Relaxed structures: BaHgAsH

In BaHgAsH, every As atom was replaced by P, Sb or Bi. Each began in the structure of BaHgAsH, and the atoms and the lattice relaxed within its symmetry.

BaHgAsH (P4/nmm), relaxed in mBEEF (VASP) (doubtful: it relaxed to a cell whose proportions differ from the given one's by over 8%):
{"group": "P4/nmm", "origin": 2, "cell": {"a": 4.506, "c": 9.315}, "sites": [["As", "2c", 0.25, 0.25, 0.1782], ["Ba", "2c", 0.25, 0.25, 0.6601], ["H", "2b", 0.25, 0.75, 0.5], ["Hg", "2a", 0.25, 0.75, 0]]}

BaHgPH (P4/nmm), relaxed in mBEEF (VASP):
{"group": "P4/nmm", "origin": 2, "cell": {"a": 4.403, "c": 9.391}, "sites": [["Ba", "2c", 0.25, 0.25, 0.6639], ["H", "2b", 0.25, 0.75, 0.5], ["Hg", "2a", 0.25, 0.75, 0], ["P", "2c", 0.25, 0.25, 0.1724]]}

BaHgPH (P4/nmm), relaxed in r2SCAN (VASP):
{"group": "P4/nmm", "origin": 2, "cell": {"a": 4.421, "c": 9.131}, "sites": [["Ba", "2c", 0.25, 0.25, 0.6609], ["H", "2b", 0.25, 0.75, 0.5], ["Hg", "2a", 0.25, 0.75, 0], ["P", "2c", 0.25, 0.25, 0.1792]]}

BaHgPH (P4/nmm), relaxed in HSE06 (our DFT code):
{"group": "P4/nmm", "origin": 2, "cell": {"a": 4.387, "c": 9.234}, "sites": [["Ba", "2c", 0.25, 0.25, 0.6611], ["H", "2b", 0.25, 0.75, 0.5], ["Hg", "2a", 0.25, 0.75, 0], ["P", "2c", 0.25, 0.25, 0.1768]]}

BaHgSbH (P4/nmm), relaxed in mBEEF (VASP):
{"group": "P4/nmm", "origin": 2, "cell": {"a": 4.806, "c": 8.867}, "sites": [["Ba", "2c", 0.25, 0.25, 0.6466], ["H", "2b", 0.25, 0.75, 0.5], ["Hg", "2a", 0.25, 0.75, 0], ["Sb", "2c", 0.25, 0.25, 0.1886]]}

BaHgSbH (P4/nmm), relaxed in r2SCAN (VASP):
{"group": "P4/nmm", "origin": 2, "cell": {"a": 4.791, "c": 8.792}, "sites": [["Ba", "2c", 0.25, 0.25, 0.6438], ["H", "2b", 0.25, 0.75, 0.5], ["Hg", "2a", 0.25, 0.75, 0], ["Sb", "2c", 0.25, 0.25, 0.1994]]}

BaHgSbH (P4/nmm), relaxed in HSE06 (our DFT code):
{"group": "P4/nmm", "origin": 2, "cell": {"a": 4.763, "c": 8.844}, "sites": [["Ba", "2c", 0.25, 0.25, 0.6428], ["H", "2b", 0.25, 0.75, 0.5], ["Hg", "2a", 0.25, 0.75, 0], ["Sb", "2c", 0.25, 0.25, 0.1986]]}

BaHgBiH (P4/nmm), relaxed in mBEEF (VASP):
{"group": "P4/nmm", "origin": 2, "cell": {"a": 4.915, "c": 8.796}, "sites": [["Ba", "2c", 0.25, 0.25, 0.6476], ["Bi", "2c", 0.25, 0.25, 0.1982], ["H", "2b", 0.25, 0.75, 0.5], ["Hg", "2a", 0.25, 0.75, 0]]}

BaHgBiH (P4/nmm), relaxed in r2SCAN (VASP):
{"group": "P4/nmm", "origin": 2, "cell": {"a": 4.879, "c": 8.81}, "sites": [["Ba", "2c", 0.25, 0.25, 0.6453], ["Bi", "2c", 0.25, 0.25, 0.2063], ["H", "2b", 0.25, 0.75, 0.5], ["Hg", "2a", 0.25, 0.75, 0]]}

BaHgBiH (P4/nmm), relaxed in HSE06 (our DFT code):
{"group": "P4/nmm", "origin": 2, "cell": {"a": 4.841, "c": 8.916}, "sites": [["Ba", "2c", 0.25, 0.25, 0.6434], ["Bi", "2c", 0.25, 0.25, 0.2053], ["H", "2b", 0.25, 0.75, 0.5], ["Hg", "2a", 0.25, 0.75, 0]]}

BaHgBiH (P4/nmm), relaxed in LDA (SIESTA):
{"group": "P4/nmm", "origin": 2, "cell": {"a": 4.782, "c": 8.235}, "sites": [["Ba", "2c", 0.25, 0.25, 0.6544], ["Bi", "2c", 0.25, 0.25, 0.2157], ["H", "2b", 0.25, 0.75, 0.5], ["Hg", "2a", 0.25, 0.75, 0]]}

BaHgSbH (P4/nmm), held on the lattice of BaHgAsH, relaxed in PBEsol (our DFT code):
{"group": "P4/nmm", "origin": 2, "cell": {"a": 4.529, "c": 8.428}, "sites": [["Ba", "2c", 0.25, 0.25, 0.6468], ["H", "2b", 0.25, 0.75, 0.5], ["Hg", "2a", 0.25, 0.75, 0], ["Sb", "2c", 0.25, 0.25, 0.214]]}

BaHgSbH (P4/nmm), held on the lattice of BaHgAsH, relaxed in mBEEF (VASP) (doubtful: it relaxed to a cell whose proportions differ from the given one's by over 8%):
{"group": "P4/nmm", "origin": 2, "cell": {"a": 4.506, "c": 9.314}, "sites": [["Ba", "2c", 0.25, 0.25, 0.6488], ["H", "2b", 0.25, 0.75, 0.5], ["Hg", "2a", 0.25, 0.75, 0], ["Sb", "2c", 0.25, 0.25, 0.1914]]}

BaHgSbH (P4/nmm), held on the lattice of BaHgAsH, relaxed in r2SCAN (VASP):
{"group": "P4/nmm", "origin": 2, "cell": {"a": 4.525, "c": 9.031}, "sites": [["Ba", "2c", 0.25, 0.25, 0.6444], ["H", "2b", 0.25, 0.75, 0.5], ["Hg", "2a", 0.25, 0.75, 0], ["Sb", "2c", 0.25, 0.25, 0.2032]]}

BaHgSbH (P4/nmm), held on the lattice of BaHgAsH, relaxed in HSE06 (our DFT code) (doubtful: it relaxed to a cell whose proportions differ from the given one's by over 8%):
{"group": "P4/nmm", "origin": 2, "cell": {"a": 4.496, "c": 9.138}, "sites": [["Ba", "2c", 0.25, 0.25, 0.6443], ["H", "2b", 0.25, 0.75, 0.5], ["Hg", "2a", 0.25, 0.75, 0], ["Sb", "2c", 0.25, 0.25, 0.2021]]}
